Relaxed point defects in In3Sc3S2Se4 (P-3m1)

Each is one defect in a periodic cell, named by the atoms that it adds and removes. Nearby atoms may have rearranged, and its site needn't be the most stable one. Unless it was free, the lattice is the bulk crystal's, which may come from another functional.

Sc in place of one S atom (In21S13Sc22Se28, charge +1, atomic moments summing to 1.2 μB), relaxed in r2SCAN+rVV10:
84
Lattice="-7.6806 -6.6516 0 -9.6008 3.3258 0 -1.9202 3.3258 -22.6215" pbc="T T T"
In -15.443 -0.058 -22.408
In -5.699 3.481 -22.35
In -7.832 0.104 -22.335
In -13.25 3.276 -21.73
S -5.682 1.04 -20.27
S -17.229 1.084 -20.289
S -9.558 1.061 -20.261
S -7.611 4.401 -20.298
S -11.514 -2.302 -20.181
S -13.421 1.084 -20.217
S -11.528 4.397 -20.168
Sc -13.4 -1.176 -18.862
Sc -9.574 -1.133 -18.904
Sc -7.681 2.188 -18.911
Sc -9.541 5.524 -18.92
Sc -15.338 2.166 -18.835
Sc -11.45 2.156 -18.846
Sc -3.8 2.202 -18.78
Se -9.544 3.304 -17.352
Se -9.524 -3.354 -17.319
Se -15.335 -0.051 -17.335
Se -11.475 -0.046 -17.311
Se -7.655 -0.024 -17.339
Se -13.399 3.27 -17.266
Se -5.77 3.288 -17.301
In -11.5 -2.255 -15.099
In -7.638 -2.25 -15.099
In -13.412 1.062 -15.082
In -9.562 1.09 -15.103
In -5.743 1.073 -15.1
In -11.465 4.418 -15.098
In -7.669 4.416 -15.08
Se -9.574 -1.147 -12.865
Se -17.249 -1.129 -12.795
Se -13.43 -1.135 -12.83
Se -5.723 -1.133 -12.843
Se -11.478 2.208 -12.848
Se -7.65 2.216 -12.838
Se -3.798 2.193 -12.84
Sc -9.568 -3.353 -11.291
Sc -15.34 -0.004 -11.288
Sc -11.489 -0.021 -11.339
Sc -7.656 -0.012 -11.341
Sc -3.804 -0.016 -11.321
Sc -9.558 3.307 -11.287
Sc -5.724 3.305 -11.311
Se -11.495 -2.238 -9.771
Se -7.678 -2.189 -9.754
Se -13.407 1.105 -9.778
Se -9.574 1.082 -9.798
Se -5.728 1.087 -9.776
Se -15.292 -2.213 -9.687
Se -1.878 1.055 -9.704
In -7.648 -4.354 -7.623
In -5.744 -1.11 -7.589
In -13.284 -1.047 -7.564
In -7.678 2.157 -7.643
In -3.801 2.184 -7.581
In -9.701 -1.058 -7.468
In -11.5 2.027 -7.506
Se -13.534 -3.364 -5.415
Se -9.55 3.458 -5.414
Se -9.589 -3.323 -5.3
Se -5.672 -3.293 -5.284
Se -3.812 -0.058 -5.31
Se -7.695 -0.029 -5.309
Se -11.37 -0.076 -4.825
Sc -9.396 1.41 -3.873
Sc -11.659 -2.535 -3.832
Sc -7.62 -2.258 -3.81
Sc -15.31 -2.138 -3.754
Sc -5.761 1.062 -3.792
Sc -1.899 1.094 -3.776
Sc -3.888 -2.145 -3.64
S -11.517 -4.604 -2.395
S -7.678 -4.391 -2.432
S -7.543 2.316 -2.393
S -13.433 -1.144 -2.276
S -5.888 -1.05 -2.307
S -11.42 2.228 -2.329
Sc -11.077 -0.317 -1.943
In -8.155 -0.021 -0.917
In -9.737 -3.147 -0.737
In -8.009 -6.232 -0.049

Sc in place of one S atom (In21S13Sc22Se28, charge +3), loosely relaxed in r2SCAN+rVV10:
84
Lattice="-7.6806 -6.6516 0 -9.6008 3.3258 0 -1.9202 3.3258 -22.6215" pbc="T T T"
In -13.417 2.823 -22.535
In -10.24 -2.049 -22.404
In -15.508 -0.155 -22.404
In -5.648 3.268 -22.391
In -9.519 2.889 -22.319
S -13.517 1.075 -20.458
S -11.557 4.456 -20.511
S -7.775 -2.242 -20.364
S -9.616 1.076 -20.366
S -5.798 1.055 -20.399
S -7.731 4.346 -20.416
S -11.613 -2.268 -20.173
Sc -15.428 2.181 -18.997
Sc -11.56 2.163 -19.011
Sc -9.645 5.532 -18.978
Sc -9.633 -1.163 -18.885
Sc -13.512 -1.137 -18.945
Sc -7.723 2.164 -18.949
Sc -3.918 2.167 -18.929
Se -15.416 -0.031 -17.453
Se -13.469 3.266 -17.476
Se -9.673 3.304 -17.48
Se -9.636 -3.399 -17.396
Se -11.586 0.007 -17.437
Se -7.711 -0.028 -17.391
Se -5.823 3.295 -17.391
In -7.697 -2.277 -15.109
In -11.537 -2.247 -15.109
In -13.473 1.075 -15.121
In -9.643 1.09 -15.135
In -5.757 1.061 -15.125
In -11.545 4.356 -15.139
In -7.733 4.4 -15.133
Se -17.284 -1.158 -12.86
Se -5.751 -1.152 -12.868
Se -13.442 -1.15 -12.877
Se -9.598 -1.15 -12.877
Se -7.677 2.191 -12.885
Se -3.824 2.178 -12.874
Se -11.523 2.165 -12.849
Sc -7.674 -0.025 -11.36
Sc -5.743 3.289 -11.353
Sc -9.586 -3.369 -11.341
Sc -11.513 -0.053 -11.336
Sc -15.36 -0.042 -11.343
Sc -3.829 -0.039 -11.337
Sc -9.599 3.283 -11.329
Se -15.344 -2.258 -9.756
Se -11.498 -2.273 -9.783
Se -7.667 -2.229 -9.801
Se -13.443 1.056 -9.775
Se -9.588 1.07 -9.78
Se -5.743 1.08 -9.799
Se -1.905 1.065 -9.752
In -7.662 -4.395 -7.674
In -7.633 2.145 -7.652
In -13.354 -1.173 -7.629
In -9.581 -1.14 -7.561
In -5.724 -1.109 -7.622
In -11.533 2.126 -7.59
In -3.787 2.165 -7.548
Se -9.554 3.382 -5.331
Se -13.425 -3.444 -5.16
Se -5.583 -3.397 -5.245
Se -9.577 -3.292 -5.147
Se -11.43 -0.105 -5.068
Se -7.649 -0.053 -5.133
Se -3.797 -0.083 -5.123
Sc -9.546 1.273 -3.89
Sc -7.44 -2.324 -3.811
Sc -9.567 -5.523 -3.719
Sc -11.61 -2.386 -3.659
Sc -15.301 -2.25 -3.671
Sc -3.733 -2.293 -3.577
Sc -5.709 0.981 -3.583
S -7.594 -4.405 -2.442
S -11.455 -4.513 -2.225
S -13.388 -1.185 -2.182
S -5.739 -1.2 -2.196
S -11.329 2.138 -2.227
S -7.773 2.118 -2.2
In -9.562 -2.994 -0.84
Sc -9.565 1.823 -0.399
In -5.664 -3.428 -0.091

Sc in place of one S atom (In21S13Sc22Se28, charge +5), relaxed in r2SCAN+rVV10:
84
Lattice="-7.6806 -6.6516 0 -9.6008 3.3258 0 -1.9202 3.3258 -22.6215" pbc="T T T"
In -6.038 3.38 -22.573
In -11.552 0.076 -22.446
In -19.116 -0.06 -22.118
In -9.75 3.309 -22.13
In -13.473 3.255 -22.027
S -11.513 -2.231 -20.542
S -17.372 1.052 -20.362
S -13.509 1.111 -20.449
S -5.717 1.056 -20.449
S -9.701 1.162 -20.387
S -7.902 4.378 -20.341
S -11.577 4.399 -20.241
Sc -13.522 -1.144 -19.031
Sc -9.644 -1.123 -18.978
Sc -15.428 2.205 -18.969
Sc -7.771 2.203 -18.943
Sc -3.911 2.21 -18.917
Sc -11.583 2.178 -18.846
Sc -9.662 5.547 -18.834
Se -11.608 -0.077 -17.478
Se -15.356 -0.013 -17.465
Se -7.724 -0.019 -17.462
Se -5.83 3.334 -17.506
Se -9.69 -3.292 -17.397
Se -13.528 3.313 -17.389
Se -9.65 3.278 -17.338
In -11.573 -2.261 -15.106
In -15.35 -2.216 -15.105
In -7.658 -2.245 -15.136
In -13.436 1.054 -15.125
In -9.604 1.055 -15.127
In -5.761 1.129 -15.104
In -11.542 4.456 -15.089
Se -9.551 -1.192 -12.928
Se -5.693 -1.122 -12.884
Se -11.476 2.224 -12.92
Se -7.645 2.235 -12.867
Se -13.455 -1.171 -12.838
Se -17.234 -1.13 -12.829
Se -3.819 2.199 -12.808
Sc -11.476 -0.06 -11.455
Sc -7.635 -0.013 -11.42
Sc -9.546 -3.367 -11.307
Sc -15.332 0.011 -11.329
Sc -3.772 -0.018 -11.336
Sc -9.577 3.312 -11.348
Sc -5.729 3.29 -11.286
Se -13.326 1.056 -9.888
Se -9.586 1.058 -9.888
Se -11.456 -2.247 -9.787
Se -7.646 -2.139 -9.793
Se -1.852 1.026 -9.697
Se -5.752 1.074 -9.689
Se -15.308 -2.216 -9.601
In -7.748 2.121 -7.972
In -13.203 -1.056 -7.662
In -9.666 -1.08 -7.701
In -11.472 2.021 -7.655
In -7.693 -4.202 -7.577
In -5.471 -1.286 -7.642
In -3.705 2.139 -7.417
Se -7.236 -0.453 -5.536
Se -9.747 3.786 -5.405
Se -13.58 -3.498 -5.345
Se -5.418 -3.447 -5.185
Se -3.638 -0.177 -5.122
Sc -8.87 1.431 -5.133
Se -9.692 -3.177 -5.019
Se -10.863 0.047 -4.056
Sc -7.391 -2.466 -3.82
Sc -5.655 0.882 -3.796
Sc -11.833 -2.47 -3.687
Sc -15.418 -2.236 -3.686
Sc -9.659 -5.42 -3.565
Sc -3.759 -2.237 -3.402
S -7.891 1.943 -2.788
S -5.852 -1.184 -2.268
S -11.705 -4.463 -2.249
S -7.633 -4.477 -2.236
S -13.515 -1.262 -2.146
S -2.265 -0.762 -1.856
Sc -9.987 1.076 -1.761
In -13.652 -3.468 -0.171
In -5.85 -3.342 -0.203

Sc in place of one S atom (In21S13Sc22Se28, charge -1, atomic moments summing to 1.1 μB), relaxed in r2SCAN+rVV10:
84
Lattice="-7.6806 -6.6516 0 -9.6008 3.3258 0 -1.9202 3.3258 -22.6215" pbc="T T T"
In -7.929 -0.022 -22.439
In -14.072 4.207 -22.404
In -10.6 -2.829 -22.307
In -16.402 -0.512 -22.289
S -11.565 4.327 -20.385
S -9.628 0.953 -20.259
S -7.719 4.384 -20.249
S -13.501 1.004 -20.11
S -5.857 1.002 -20.146
S -17.321 1.07 -20.15
S -11.587 -2.322 -20.013
Sc -11.538 2.118 -18.988
Sc -7.784 2.171 -18.927
Sc -9.649 5.436 -18.908
Sc -13.542 -1.197 -18.828
Sc -9.634 -1.171 -18.793
Sc -15.401 2.116 -18.787
Sc -3.878 2.092 -18.824
Se -9.67 3.239 -17.368
Se -9.632 -3.469 -17.281
Se -15.451 -0.122 -17.251
Se -11.566 -0.06 -17.29
Se -7.724 -0.052 -17.258
Se -13.433 3.212 -17.314
Se -5.829 3.202 -17.293
In -11.567 -2.337 -15.141
In -7.747 -2.339 -15.075
In -13.485 0.992 -15.087
In -9.66 1.017 -15.126
In -5.773 0.972 -15.108
In -11.55 4.285 -15.109
In -7.75 4.261 -15.106
Se -17.31 -1.281 -12.851
Se -13.482 -1.279 -12.863
Se -9.644 -1.259 -12.858
Se -5.792 -1.281 -12.853
Se -3.858 2.049 -12.857
Se -7.698 2.051 -12.851
Se -11.555 2.042 -12.836
Sc -9.626 -3.49 -11.324
Sc -15.395 -0.176 -11.317
Sc -11.562 -0.173 -11.31
Sc -7.709 -0.165 -11.328
Sc -3.865 -0.175 -11.317
Sc -9.626 3.148 -11.311
Sc -5.775 3.158 -11.318
Se -11.537 -2.39 -9.766
Se -7.705 -2.379 -9.802
Se -13.49 0.925 -9.767
Se -9.633 0.934 -9.781
Se -5.767 0.943 -9.795
Se -1.936 0.932 -9.781
Se -15.386 -2.404 -9.745
In -7.709 -4.574 -7.568
In -7.678 1.924 -7.567
In -13.439 -1.339 -7.531
In -9.582 -1.308 -7.491
In -5.802 -1.282 -7.523
In -11.575 1.961 -7.542
In -3.804 1.999 -7.518
Se -9.603 3.107 -5.499
Se -13.451 -3.655 -5.363
Se -5.744 -3.524 -5.37
Se -9.594 -3.502 -5.293
Se -11.511 -0.284 -5.322
Se -3.87 -0.247 -5.327
Se -7.678 -0.308 -5.238
Sc -15.364 -2.458 -3.875
Sc -9.616 0.94 -3.907
Sc -11.607 -2.546 -3.79
Sc -1.914 0.881 -3.843
Sc -7.606 -2.517 -3.691
Sc -3.836 -2.438 -3.737
Sc -5.777 0.78 -3.675
S -13.502 -1.351 -2.558
S -7.635 -4.749 -2.519
S -11.401 2.031 -2.508
S -7.748 1.999 -2.492
S -11.514 -4.746 -2.44
S -5.729 -1.389 -2.328
In -9.684 -1.165 -1.671
In -9.696 -3.752 -0.705
Sc -9.321 1.43 -0.458
In -12.272 -2.045 -0.158

Sc in place of one S atom (In21S13Sc22Se28, charge -3, atomic moments summing to 1.2 μB), relaxed in r2SCAN+rVV10:
84
Lattice="-7.6806 -6.6516 0 -9.6008 3.3258 0 -1.9202 3.3258 -22.6215" pbc="T T T"
In -10.266 -2.271 -22.475
S -8.171 4.226 -20.452
S -8.106 -2.333 -20.216
S -13.795 1.014 -20.189
S -11.868 -2.408 -20.068
S -11.956 4.285 -20.12
S -10.028 0.946 -20.039
S -6.117 0.964 -20.028
Sc -13.824 -1.228 -18.965
Sc -9.985 5.421 -18.993
Sc -15.776 2.039 -18.911
Sc -8.084 2.108 -18.915
Sc -9.95 -1.268 -18.788
Sc -11.923 2.108 -18.819
Sc -4.203 2.066 -18.759
Se -15.73 -0.186 -17.407
Se -9.946 3.247 -17.311
Se -6.19 3.246 -17.32
Se -9.916 -3.469 -17.212
Se -11.936 -0.14 -17.249
Se -8.033 -0.124 -17.238
Se -13.829 3.16 -17.19
In -9.929 1.049 -15.156
In -8.011 4.369 -15.152
In -11.888 -2.338 -15.132
In -7.92 -2.333 -15.127
In -13.843 0.942 -15.127
In -6.081 1.063 -15.112
In -11.807 4.314 -15.104
Se -9.823 -1.157 -12.911
Se -17.495 -1.153 -12.806
Se -13.679 -1.153 -12.8
Se -5.973 -1.143 -12.829
Se -11.766 2.178 -12.844
Se -7.905 2.204 -12.834
Se -4.067 2.168 -12.827
Sc -9.817 -3.358 -11.32
Sc -15.576 -0.029 -11.268
Sc -11.736 -0.027 -11.329
Sc -7.893 -0.029 -11.338
Sc -4.057 -0.032 -11.29
Sc -9.819 3.294 -11.293
Sc -5.973 3.295 -11.283
Se -11.71 -2.219 -9.795
Se -7.912 -2.236 -9.793
Se -9.797 1.072 -9.828
Se -5.962 1.081 -9.769
Se -2.132 1.08 -9.753
Se -15.564 -2.242 -9.711
Se -13.638 1.098 -9.74
In -11.622 -4.344 -7.524
In -5.977 -1.095 -7.481
In -13.487 -1.043 -7.488
In -9.692 -1.023 -7.455
In -11.563 2.181 -7.463
In -7.811 2.186 -7.476
In -7.827 -4.402 -7.44
Se -3.933 0.04 -5.522
Se -5.843 -3.307 -5.34
Se -13.522 -3.218 -5.348
Se -9.683 -3.14 -5.321
Se -9.566 3.334 -5.327
Se -11.501 0.033 -5.226
Se -7.818 0.05 -5.231
Sc -9.638 -5.459 -3.936
Sc -5.802 1.217 -3.861
Sc -3.898 -2.2 -3.827
Sc -7.721 -2.179 -3.701
Sc -15.351 -2.196 -3.633
Sc -11.65 -2.129 -3.641
Sc -9.611 1.22 -3.569
S -11.535 -4.428 -2.626
S -7.746 -4.439 -2.561
S -2.056 -0.934 -2.639
S -5.764 -0.967 -2.546
S -13.536 -0.966 -2.375
S -7.543 2.214 -2.234
In -9.544 -0.911 -1.463
Sc -6.834 0.232 -0.509
In -4.345 -2.042 -0.06
In -3.918 0.948 -0.05
In -10.903 1.395 -0.139
In -10.773 -3.01 -0.031
In -7.486 -2.732 0.001

Sc in place of one S atom (In21S13Sc22Se28, charge +2, atomic moments summing to 0.5 μB), loosely relaxed in r2SCAN+rVV10:
84
Lattice="-7.6806 -6.6516 0 -9.6008 3.3258 0 -1.9202 3.3258 -22.6215" pbc="T T T"
In -15.372 0.12 -22.449
In -5.63 3.292 -22.342
In -9.867 -2.221 -22.192
In -9.538 2.952 -22.054
S -11.559 4.424 -20.548
S -13.518 1.022 -20.38
S -7.782 4.335 -20.404
S -7.809 -2.226 -20.289
S -9.645 1.046 -20.3
S -5.835 1.094 -20.346
S -11.593 -2.281 -20.128
Sc -11.615 2.148 -19.024
Sc -15.411 2.193 -19.005
Sc -9.695 5.511 -18.976
Sc -13.516 -1.089 -18.91
Sc -3.956 2.147 -18.917
Sc -7.715 2.152 -18.906
Sc -9.649 -1.159 -18.782
Se -13.486 3.259 -17.453
Se -9.705 3.302 -17.46
Se -9.664 -3.414 -17.351
Se -15.456 -0.035 -17.425
Se -11.61 0.01 -17.361
Se -5.836 3.301 -17.355
Se -7.706 -0.037 -17.328
In -7.771 4.405 -15.158
In -11.57 -2.252 -15.07
In -7.726 -2.277 -15.099
In -13.513 1.081 -15.094
In -9.658 1.1 -15.106
In -5.768 1.066 -15.101
In -11.569 4.351 -15.116
Se -13.478 -1.142 -12.858
Se -9.631 -1.145 -12.852
Se -7.705 2.19 -12.864
Se -17.316 -1.154 -12.838
Se -5.787 -1.146 -12.837
Se -11.555 2.167 -12.828
Se -3.86 2.178 -12.845
Sc -9.622 -3.369 -11.311
Sc -15.394 -0.037 -11.31
Sc -11.55 -0.047 -11.307
Sc -7.708 -0.022 -11.327
Sc -3.862 -0.038 -11.302
Sc -9.628 3.288 -11.307
Sc -5.779 3.294 -11.324
Se -11.535 -2.264 -9.759
Se -7.705 -2.23 -9.773
Se -9.623 1.081 -9.761
Se -5.779 1.086 -9.777
Se -15.377 -2.251 -9.737
Se -13.474 1.062 -9.748
Se -1.935 1.064 -9.737
In -7.707 -4.411 -7.595
In -13.402 -1.157 -7.578
In -5.762 -1.099 -7.558
In -7.675 2.156 -7.593
In -9.609 -1.131 -7.541
In -11.555 2.136 -7.518
In -3.825 2.163 -7.518
Se -5.663 -3.347 -5.288
Se -9.582 3.364 -5.321
Se -13.447 -3.427 -5.206
Se -9.618 -3.297 -5.202
Se -7.649 -0.009 -5.195
Se -3.828 -0.04 -5.169
Se -11.474 -0.071 -5.141
Sc -7.561 -2.283 -3.788
Sc -9.572 1.206 -3.833
Sc -9.584 -5.517 -3.703
Sc -11.627 -2.349 -3.695
Sc -15.327 -2.211 -3.698
Sc -3.793 -2.263 -3.634
Sc -5.74 1.024 -3.599
S -7.62 -4.403 -2.428
S -11.498 -4.48 -2.256
S -5.748 -1.184 -2.253
S -13.416 -1.136 -2.263
S -1.824 -1.085 -2.246
S -7.734 2.244 -2.221
In -9.607 -0.935 -1.677
Sc -9.594 1.722 -0.574
In -9.692 -3.402 -0.395
In -5.601 -3.319 -0.323

Sc in place of one S atom (In21S13Sc22Se28, charge +4, atomic moments summing to 0.6 μB), loosely relaxed in r2SCAN+rVV10:
84
Lattice="-7.6806 -6.6516 0 -9.6008 3.3258 0 -1.9202 3.3258 -22.6215" pbc="T T T"
In -6.018 3.363 -22.591
In -11.56 0.083 -22.513
In -19.149 -0.07 -22.155
In -13.444 3.224 -22.099
In -9.748 3.308 -22.128
S -11.517 -2.256 -20.523
S -5.708 1.036 -20.463
S -17.37 1.042 -20.356
S -13.491 1.095 -20.436
S -9.7 1.147 -20.385
S -7.891 4.37 -20.34
S -11.571 4.379 -20.236
Sc -13.514 -1.154 -19.039
Sc -9.641 -1.136 -18.986
Sc -15.423 2.193 -18.988
Sc -7.763 2.188 -18.96
Sc -11.58 2.162 -18.851
Sc -3.911 2.19 -18.931
Sc -9.658 5.533 -18.847
Se -11.603 -0.089 -17.469
Se -15.354 -0.024 -17.466
Se -7.72 -0.03 -17.465
Se -5.827 3.317 -17.508
Se -9.687 -3.307 -17.399
Se -13.526 3.298 -17.386
Se -9.64 3.264 -17.34
In -11.573 -2.27 -15.107
In -7.659 -2.254 -15.138
In -9.604 1.05 -15.129
In -13.439 1.053 -15.128
In -5.767 1.12 -15.109
In -11.543 4.444 -15.095
In -7.672 4.422 -15.11
Se -9.553 -1.192 -12.923
Se -5.701 -1.122 -12.881
Se -11.48 2.221 -12.909
Se -7.652 2.229 -12.859
Se -13.459 -1.174 -12.843
Se -17.241 -1.141 -12.825
Se -3.822 2.189 -12.806
Sc -11.482 -0.063 -11.444
Sc -7.642 -0.013 -11.399
Sc -9.551 -3.371 -11.299
Sc -15.339 0.008 -11.325
Sc -3.78 -0.024 -11.323
Sc -9.581 3.304 -11.327
Sc -5.734 3.288 -11.282
Se -13.338 1.048 -9.885
Se -9.593 1.05 -9.866
Se -11.469 -2.249 -9.798
Se -7.648 -2.145 -9.796
Se -1.86 1.024 -9.691
Se -5.754 1.077 -9.685
Se -15.312 -2.212 -9.601
In -7.757 2.125 -7.939
In -7.692 -4.192 -7.575
In -5.472 -1.266 -7.625
In -13.182 -1.055 -7.641
In -9.694 -1.104 -7.619
In -11.481 1.995 -7.554
In -11.372 -4.496 -7.393
Se -7.257 -0.42 -5.53
Se -9.757 3.798 -5.414
Se -13.538 -3.454 -5.346
Se -5.417 -3.424 -5.217
Se -3.652 -0.139 -5.129
Se -9.679 -3.163 -4.999
Sc -8.884 1.458 -5.03
Se -10.922 0.065 -4.148
Sc -7.38 -2.448 -3.83
Sc -5.662 0.932 -3.786
Sc -11.81 -2.412 -3.661
Sc -15.4 -2.22 -3.711
Sc -9.656 -5.415 -3.553
Sc -3.749 -2.221 -3.412
S -7.843 2 -2.748
S -7.624 -4.463 -2.258
S -5.851 -1.159 -2.284
S -11.689 -4.438 -2.232
S -13.562 -1.237 -2.156
S -2.253 -0.758 -1.881
Sc -9.949 1.048 -1.805
In -13.668 -3.466 -0.234
In -5.861 -3.34 -0.216

Sc in place of one S atom (In21S13Sc22Se28, charge -2, atomic moments summing to 1.7 μB), relaxed in r2SCAN+rVV10:
84
Lattice="-7.6806 -6.6516 0 -9.6008 3.3258 0 -1.9202 3.3258 -22.6215" pbc="T T T"
In -16.185 0.546 -22.579
In -14.073 2.904 -22.611
In -9.535 -1.847 -22.539
In -4.558 3.189 -22.474
S -11.396 4.414 -20.422
S -9.482 0.945 -20.246
S -13.348 0.961 -20.186
S -5.661 0.992 -20.149
S -11.448 -2.305 -20
S -17.146 1.009 -20.007
S -7.568 4.327 -20.032
Sc -11.372 2.102 -19.039
Sc -7.61 2.055 -18.899
Sc -3.739 2.098 -18.873
Sc -9.518 5.432 -18.855
Sc -13.351 -1.197 -18.756
Sc -9.497 -1.175 -18.823
Sc -15.231 2.142 -18.821
Se -13.257 3.216 -17.351
Se -11.41 -0.03 -17.264
Se -9.548 3.197 -17.34
Se -9.513 -3.462 -17.246
Se -15.275 -0.093 -17.199
Se -7.581 -0.09 -17.213
Se -5.672 3.186 -17.22
In -11.444 -2.307 -15.16
In -11.437 4.301 -15.163
In -7.64 -2.319 -15.095
In -9.543 1.048 -15.122
In -5.623 0.978 -15.142
In -13.36 1.055 -15.122
In -7.646 4.303 -15.147
Se -13.418 -1.198 -12.862
Se -17.251 -1.21 -12.825
Se -9.571 -1.195 -12.831
Se -5.725 -1.217 -12.83
Se -11.484 2.118 -12.811
Se -7.628 2.112 -12.845
Se -3.79 2.12 -12.837
Sc -9.566 -3.415 -11.31
Sc -15.337 -0.098 -11.312
Sc -11.497 -0.096 -11.312
Sc -7.644 -0.096 -11.318
Sc -3.807 -0.099 -11.308
Sc -9.562 3.225 -11.308
Sc -5.716 3.236 -11.329
Se -11.497 -2.309 -9.767
Se -7.653 -2.303 -9.774
Se -13.427 1.007 -9.761
Se -9.57 1.016 -9.776
Se -5.721 1.026 -9.781
Se -1.886 1.013 -9.758
Se -15.325 -2.314 -9.748
In -7.696 -4.481 -7.558
In -7.67 2.082 -7.569
In -13.422 -1.204 -7.537
In -9.607 -1.19 -7.512
In -5.782 -1.183 -7.537
In -11.541 2.083 -7.52
In -3.82 2.123 -7.514
Se -9.614 3.25 -5.471
Se -13.501 -3.455 -5.379
Se -5.769 -3.395 -5.381
Se -3.893 -0.1 -5.367
Se -9.624 -3.349 -5.342
Se -11.531 -0.112 -5.315
Se -7.727 -0.118 -5.318
Sc -1.944 1.035 -3.862
Sc -9.634 1.082 -3.857
Sc -11.632 -2.356 -3.805
Sc -15.404 -2.297 -3.826
Sc -7.635 -2.316 -3.749
Sc -3.889 -2.294 -3.748
Sc -5.84 0.975 -3.736
S -11.553 -4.554 -2.553
S -7.726 -4.534 -2.559
S -13.503 -1.193 -2.539
S -11.47 2.173 -2.511
S -5.781 -1.196 -2.422
S -7.809 2.148 -2.429
In -9.639 -1.081 -1.643
Sc -9.603 1.65 -0.413
In -10.322 -3.488 -0.179
In -5.377 0.93 -0.097

Sc in place of one Se atom (In21S14Sc22Se27, charge +1, atomic moments summing to 1.3 μB), loosely relaxed in r2SCAN+rVV10:
84
Lattice="-7.6806 -6.6516 0 -9.6008 3.3258 0 -1.9202 3.3258 -22.6215" pbc="T T T"
In -9.772 -3.227 -22.41
S -5.883 1.05 -20.551
S -9.573 1.253 -20.518
S -13.425 1.042 -20.442
S -17.32 1.069 -20.445
S -11.537 4.447 -20.445
S -7.687 4.491 -20.386
S -11.356 -2.319 -19.926
Sc -9.427 -0.841 -19.162
Sc -4.001 1.933 -19.175
Sc -15.379 2.173 -19.132
Sc -11.518 2.215 -19.098
Sc -7.677 2.272 -19.096
Sc -9.621 5.535 -19.076
Sc -13.514 -1.081 -19.013
Se -15.464 0.045 -17.451
Se -11.484 0.055 -17.454
Se -7.555 0.099 -17.503
Se -13.474 3.18 -17.534
Se -9.645 3.363 -17.475
Se -5.797 3.273 -17.432
Sc -11.002 -2.525 -17.218
In -8.176 -2.295 -16.139
In -11.678 4.818 -16.094
In -15.494 -2.149 -14.952
In -9.585 1.114 -14.972
In -5.688 1.028 -14.946
In -13.44 1.146 -14.93
In -11.297 -2.364 -14.358
Se -13.363 -1.164 -12.807
Se -17.254 -1.119 -12.794
Se -5.727 -1.146 -12.792
Se -11.484 2.189 -12.81
Se -7.604 2.186 -12.79
Se -9.527 -1.111 -12.727
Se -3.792 2.149 -12.711
Sc -15.351 -0.036 -11.263
Sc -9.557 3.323 -11.283
Sc -13.386 -3.357 -11.184
Sc -9.523 -3.37 -11.195
Sc -3.791 -0.095 -11.223
Sc -11.462 0.008 -11.21
Sc -7.593 -0.006 -11.211
Se -15.319 -2.237 -9.706
Se -11.46 -2.234 -9.666
Se -7.616 -2.241 -9.686
Se -13.412 1.06 -9.692
Se -9.539 1.101 -9.708
Se -5.693 1.077 -9.675
Se -1.868 1.063 -9.689
In -11.466 -4.452 -7.429
In -7.634 -4.457 -7.446
In -13.405 -1.132 -7.431
In -9.551 -1.098 -7.442
In -5.722 -1.127 -7.402
In -11.488 2.188 -7.45
In -7.643 2.194 -7.444
Se -13.413 -3.339 -5.173
Se -9.564 -3.325 -5.188
Se -5.733 -3.329 -5.168
Se -11.479 -0.016 -5.161
Se -3.827 -0.01 -5.17
Se -9.575 3.29 -5.181
Se -7.653 -0.009 -5.13
Sc -9.567 -5.558 -3.653
Sc -15.346 -2.233 -3.629
Sc -11.493 -2.226 -3.634
Sc -7.65 -2.235 -3.614
Sc -3.807 -2.228 -3.625
Sc -9.572 1.098 -3.588
Sc -5.747 1.113 -3.605
S -7.663 -4.438 -2.274
S -11.484 -4.435 -2.243
S -9.568 -1.16 -2.18
S -13.415 -1.119 -2.241
S -5.695 -1.099 -2.171
S -1.913 -1.12 -2.234
S -7.668 2.237 -2.218
In -3.74 0.044 -0.165
In -9.577 -3.471 -0.116
In -5.771 -3.369 -0.143
In -13.459 -3.325 -0.064
In -11.493 -0.053 -0.123
In -7.67 0.073 -0.064
